Relaxed surfaces of Li2Na2Sr2CaSi2N6 (P1)

Miller indices refer to the conventional cell with roughly a = 5.8 Å, b = 5.8 Å, c = 6.5 Å, alpha = 88.4°, beta = 88.4°, gamma = 117.1°. A slab's termination, or an adsorbate's site, needn't be the most stable one. Unless it was free, the lattice is the bulk crystal's, which may come from another functional.

A (001) slab (2 Ca, 4 Li, 12 N, 4 Na, 4 Si and 4 Sr atoms), relaxed in r2SCAN with the first 12 atoms held:
30
Lattice="5.7795 0 0 -2.7623 5.2053 0 0 0 27.8332" pbc="T T F"
Si 1.53 2.264 11.428
N 2.511 1.008 12.115
Li 0.628 4.483 12.147
N 0.014 2.577 12.189
Li 3.882 2.704 12.425
Sr 0.18 0.173 13.394
Na 2.956 1.564 14.446
Na 0.258 3.344 14.439
N -1.831 3.729 15.226
N 1.449 5.11 15.454
Si 2.474 3.904 16.105
N 1.686 2.307 16.398
Na -0.174 3.092 7.606
Na 2.707 1.251 7.693
N 3.581 3.284 8.575
N 0.974 4.696 8.802
Si 2.077 3.524 9.35
N 1.31 1.934 9.674
Ca -1.087 4.767 10.04
Sr 4.494 1.42 10.14
N 2.474 3.817 11.232
Ca -0.644 5.099 16.785
Sr 4.806 1.813 16.876
N 2.848 4.145 17.987
Si 1.889 2.624 18.144
N 2.827 1.301 18.823
N 0.347 2.843 18.933
Li 0.964 4.751 19.07
Li 4.163 2.826 19.27
Sr 0.805 0.732 20.038

A (001) slab (4 Ca, 8 Li, 24 N, 8 Na, 8 Si and 8 Sr atoms), relaxed in r2SCAN with the first 22 atoms held:
60
Lattice="6.0166 0 0 0.22 10.0004 0 0 0 28.8776" pbc="T T F"
N 1.645 4.754 12.236
N 4.763 9.755 12.236
Si 5.845 4.812 12.473
Si 2.947 9.812 12.473
N 2.237 1.28 13.233
Li 4.194 1.705 13.192
N 5.249 3.334 13.159
N 5.355 6.28 13.233
Li 1.295 6.705 13.192
N 2.351 8.334 13.159
Li 1.387 2.998 13.469
Li 4.506 7.998 13.469
Sr 3.358 4.932 14.439
Sr 0.46 9.932 14.439
Na 3.022 1.454 15.483
Na 5.954 3.227 15.49
Na 6.141 6.454 15.483
Na 3.056 8.227 15.49
N 2.308 3.454 16.27
N 5.426 8.454 16.27
N 5.147 1.309 16.499
N 2.249 6.309 16.499
Sr 5.422 0.027 7.821
Na 2.613 1.836 8.514
Na 5.595 3.407 8.737
Na 5.683 6.541 8.737
Na 2.689 8.169 8.662
N 4.912 8.575 9.516
N 1.786 3.551 9.632
N 4.651 1.401 9.655
N 1.662 6.525 9.892
Si 1.225 4.966 10.419
Si 4.303 9.944 10.418
N 5.452 4.818 10.703
N 2.565 9.838 10.698
Ca 3.605 3.319 11.079
Ca 0.73 8.316 11.11
Sr 0.62 1.87 11.189
Sr 3.719 6.829 11.204
Si 4.839 9.814 17.146
Si 1.749 4.819 17.159
N 3.045 9.762 17.414
N 6.006 4.694 17.497
Ca 4.068 3.019 17.945
Sr 1.075 1.723 18.001
Sr 4.196 6.708 17.998
Ca 1.189 8.177 17.967
N 5.26 9.618 18.894
N 2.236 4.669 18.972
Si 0.45 4.699 19.246
Si 3.471 9.74 19.204
N 2.889 1.292 19.849
N 2.927 8.216 19.796
N 5.796 3.223 19.928
N 5.851 6.14 20.014
Li 4.859 1.425 20.186
Li 1.667 6.847 20.329
Li 4.995 7.995 20.301
Li 1.57 2.505 20.538
Sr 4.102 4.664 20.927

A (1-10) slab (3 Ca, 6 Li, 18 N, 6 Na, 6 Si and 6 Sr atoms), relaxed in r2SCAN with the first 15 atoms held:
45
Lattice="6.0166 0 0 0.5002 6.7403 0 0 0 29.2348" pbc="T T F"
Sr 0.381 3.732 12.699
Li 3.974 5.727 12.835
Na 2.302 1.283 13.038
N 4.427 2.301 13.162
N 2.017 5.777 13.259
Sr 5.537 0.271 14.582
Si 3.898 2.982 14.64
Si 2.507 5.048 14.743
N 2.121 3.279 14.753
N 4.323 4.812 14.805
N 4.486 2.132 16.022
N 1.911 5.765 16.206
Na 2.116 1.357 16.265
Ca 6.283 3.707 16.28
Li 4.066 6.082 16.536
Na 5.93 0.676 7.596
Li 0.734 4.323 7.746
Sr 3.752 3.498 7.826
N 1.508 2.361 8.061
N 5.117 5.571 8.248
Sr 2.671 0.116 9.466
Si 0.99 2.837 9.642
N 5.242 3.173 9.81
N 1.432 4.665 9.823
Si 5.645 4.964 9.788
N 1.612 1.93 10.951
Na 5.198 1.24 11.248
N 5.025 5.681 11.213
Ca 3.368 3.591 11.343
Li 1.235 6.039 11.544
Sr 3.244 3.851 17.717
Li 0.927 5.946 17.831
Na 5.136 1.401 18.104
N 1.35 2.28 18.221
N 4.952 5.861 18.17
Si 0.802 3.061 19.643
Si 5.447 5.157 19.644
N 5.05 3.358 19.695
N 1.244 4.883 19.693
Sr 2.446 0.414 19.861
N 1.404 2.427 21.142
Ca 3.205 3.947 21.131
N 4.77 5.766 21.11
Na 5.576 0.957 21.615
Li 6.25 4.247 21.678

A (101) slab (3 Ca, 6 Li, 18 N, 6 Na, 6 Si and 6 Sr atoms), relaxed in r2SCAN with the first 15 atoms held:
45
Lattice="5.8929 0 0 2.855 8.1629 0 0 0 26.7853" pbc="T T F"
Na 3.18 1.715 11.94
Li 6.608 7.447 11.915
Ca 2.146 4.521 11.998
N 4.432 3.764 12.402
N 1.125 2.362 12.781
Sr 3.398 7.881 12.998
N 5.6 6.333 13.127
Si 5.472 2.706 13.43
Si 4.613 5.032 13.682
N 4.626 1.292 13.941
N 3.043 5.443 14.298
Li 6.996 5.488 14.288
Sr 2.535 2.736 14.785
N 5.525 3.95 14.846
Na 6.163 7.866 14.871
Li 5.164 0.188 7.239
Ca 5.016 6.938 7.784
Na 5.774 3.683 7.98
N 7.276 6.742 8.102
N 3.868 5.109 8.557
Sr 2.968 2.57 8.769
N 5.269 1.215 8.885
Si 2.3 5.605 9.124
Si 7.277 7.949 9.446
N 7.297 4.259 9.728
Li 0.89 0.218 9.94
N 2.796 0.073 9.96
Sr 5.197 5.575 10.644
N 8.251 6.904 10.56
Na 5.955 2.6 10.69
Na 3.323 6.999 16.1
Ca 5.303 1.658 16.216
Li 4.042 4.595 16.296
N 1.761 0.816 16.494
N 7.253 7.637 17.114
Sr 6.803 4.975 17.304
N 2.937 3.35 17.372
Si 5.636 7.898 17.64
Si 1.861 2.079 17.846
N 4.746 6.422 17.911
N 6.123 2.517 18.276
Li 4.168 2.178 18.582
N 2.65 0.931 18.933
Na 4.223 4.543 19.049
Sr 3.023 8.112 19.044
